Relaxed structures: Pt(111) on SiO2(110) (rutile structure)

The metal film is strained to fit the substrate, and the learned potential PET-MAD placed it. DFT then relaxed the substrate's upper half and the film's two nearest planes, with the rest of the film rigid.

The strained film alone (48 Pt atoms), relaxed in r2SCAN+rVV10:
48
Lattice="-5.9049 -5.3358 0 5.9049 -8.0037 0 0 0 28.3425" pbc="T T F"
Pt -0.753 -11.395 15.795
Pt 1.215 -9.617 15.795
Pt -1.295 -8.619 15.785
Pt 3.179 -7.836 15.796
Pt -3.81 -7.63 15.813
Pt 0.67 -6.838 15.781
Pt -1.845 -5.848 15.816
Pt 2.638 -5.059 15.785
Pt 0.123 -4.075 15.812
Pt -4.142 -4.4 15.852
Pt -2.173 -2.622 15.852
Pt -0.207 -0.842 15.866
Pt 0.154 -12.716 18.115
Pt 2.125 -10.94 18.111
Pt -0.356 -9.865 18.09
Pt 4.091 -9.16 18.108
Pt -2.849 -8.805 18.097
Pt 1.612 -8.086 18.089
Pt -0.879 -7.028 18.095
Pt 3.58 -6.307 18.09
Pt -3.357 -5.918 18.07
Pt 1.091 -5.25 18.101
Pt -1.385 -4.139 18.065
Pt 0.58 -2.357 18.066
Pt 0.548 -11.211 20.339
Pt -1.912 -10.099 20.339
Pt 2.516 -9.432 20.339
Pt 0.056 -8.321 20.339
Pt 4.485 -7.654 20.339
Pt -2.405 -7.209 20.339
Pt 2.024 -6.542 20.339
Pt -4.865 -6.097 20.339
Pt -0.436 -5.43 20.339
Pt -2.897 -4.319 20.339
Pt 1.532 -3.652 20.339
Pt -0.928 -2.54 20.339
Pt -0.928 -11.433 22.606
Pt 1.04 -9.655 22.606
Pt -1.42 -8.543 22.606
Pt 3.008 -7.876 22.606
Pt -3.881 -7.431 22.606
Pt 0.548 -6.764 22.606
Pt -1.913 -5.653 22.606
Pt 2.516 -4.986 22.606
Pt -4.373 -4.541 22.606
Pt 0.056 -3.874 22.606
Pt -2.405 -2.763 22.606
Pt -0.436 -0.984 22.606

The substrate's slab alone (60 O and 30 Si atoms), relaxed in r2SCAN+rVV10:
90
Lattice="-5.9049 -5.3358 0 5.9049 -8.0037 0 0 0 28.3425" pbc="T T F"
O -2.952 -8.007 5.5
O 2.952 -8.007 5.5
O -2.952 -5.339 5.5
O 2.953 -5.339 5.5
O -2.952 -2.671 5.5
O 1.089 -12.008 6.539
O -1.088 -9.34 6.537
O 1.089 -9.34 6.539
Si 2.953 -9.341 6.499
O -4.816 -6.672 6.539
Si -2.952 -6.673 6.499
O -1.088 -6.672 6.537
O 1.089 -6.672 6.539
Si 2.953 -6.673 6.499
O 4.817 -6.672 6.537
Si -2.952 -4.005 6.499
O -1.088 -4.004 6.537
O 1.089 -4.004 6.539
Si 2.953 -4.005 6.499
O -1.088 -1.336 6.537
Si 0.001 -10.674 6.781
Si 0 -8.006 6.781
Si 0.001 -5.338 6.781
Si 0 -2.67 6.781
Si 0.001 -0.002 6.781
O -2.952 -8.005 7.809
O 2.953 -8.005 7.809
O -2.952 -5.337 7.809
O 2.953 -5.337 7.809
O -2.952 -2.669 7.809
O 0 -10.672 8.478
O 0 -8.004 8.478
O 0 -5.336 8.478
O 0 -2.668 8.478
O 0 -0.001 8.478
Si 0 -12.006 9.617
O -1.806 -9.338 9.617
Si 0 -9.338 9.617
O 1.806 -9.338 9.617
O 4.099 -9.338 9.617
Si -2.952 -8.004 9.617
Si 2.952 -8.004 9.617
O -4.099 -6.67 9.617
O -1.806 -6.67 9.617
Si 0 -6.67 9.617
O 1.806 -6.67 9.617
O 4.099 -6.67 9.617
Si -2.953 -5.336 9.617
Si 2.952 -5.336 9.617
O -4.099 -4.002 9.617
O -1.806 -4.002 9.617
Si 0 -4.002 9.617
O 1.806 -4.002 9.617
Si -2.953 -2.668 9.617
Si 0 -1.334 9.617
O 0 -10.672 10.756
O 0 -8.004 10.756
O 0 -5.336 10.756
O 0 -2.668 10.756
O 0 -0.001 10.756
O -2.953 -8.005 11.425
O 2.952 -8.005 11.425
O -2.953 -5.337 11.425
O 2.952 -5.337 11.425
O -2.953 -2.669 11.425
Si 0 -10.673 12.453
Si 0 -8.005 12.453
Si 0 -5.337 12.453
Si 0 -2.67 12.453
Si 0 -0.002 12.453
O 1.089 -12.007 12.696
O -1.089 -9.339 12.696
O 1.089 -9.339 12.696
Si 2.953 -9.34 12.735
O -4.816 -6.671 12.696
Si -2.952 -6.672 12.735
O -1.089 -6.671 12.696
O 1.089 -6.671 12.696
Si 2.952 -6.672 12.735
O 4.816 -6.671 12.696
Si -2.952 -4.005 12.735
O -1.089 -4.003 12.696
O 1.089 -4.003 12.696
Si 2.953 -4.005 12.735
O -1.089 -1.336 12.696
O -2.952 -8.007 13.734
O 2.953 -8.007 13.734
O -2.952 -5.339 13.734
O 2.953 -5.339 13.734
O -2.952 -2.671 13.734

The strained film alone (48 Pt atoms), relaxed in r2SCAN+rVV10:
48
Lattice="-5.9049 -5.3358 0 5.9049 -8.0037 0 0 0 28.3425" pbc="T T F"
Pt -0.141 -10.974 15.909
Pt 1.828 -9.196 15.909
Pt -0.633 -8.084 15.909
Pt 3.796 -7.417 15.909
Pt -3.093 -6.972 15.909
Pt 1.335 -6.305 15.909
Pt -1.125 -5.194 15.909
Pt 3.304 -4.527 15.909
Pt -3.585 -4.082 15.909
Pt 0.843 -3.415 15.909
Pt -1.617 -2.303 15.909
Pt 0.351 -0.525 15.909
Pt 0.755 -12.326 18.178
Pt 2.724 -10.547 18.178
Pt 0.263 -9.435 18.178
Pt 4.692 -8.768 18.178
Pt -2.197 -8.324 18.178
Pt 2.232 -7.657 18.178
Pt -0.229 -6.545 18.178
Pt 4.2 -5.878 18.178
Pt -2.689 -5.434 18.178
Pt 1.739 -4.767 18.178
Pt -0.721 -3.655 18.178
Pt 1.247 -1.876 18.178
Pt 1.184 -10.788 20.423
Pt -1.277 -9.677 20.423
Pt 3.152 -9.009 20.423
Pt 0.692 -7.898 20.423
Pt 5.12 -7.231 20.423
Pt -1.769 -6.786 20.423
Pt 2.66 -6.119 20.423
Pt -4.229 -5.675 20.423
Pt 0.2 -5.008 20.423
Pt -2.261 -3.896 20.423
Pt 2.168 -3.229 20.423
Pt -0.292 -2.117 20.423
Pt -0.292 -11.011 22.689
Pt 1.676 -9.232 22.689
Pt -0.785 -8.12 22.689
Pt 3.644 -7.453 22.689
Pt -3.245 -7.009 22.689
Pt 1.184 -6.342 22.689
Pt -1.277 -5.23 22.689
Pt 3.152 -4.563 22.689
Pt -3.737 -4.118 22.689
Pt 0.692 -3.451 22.689
Pt -1.769 -2.34 22.689
Pt 0.2 -0.561 22.689
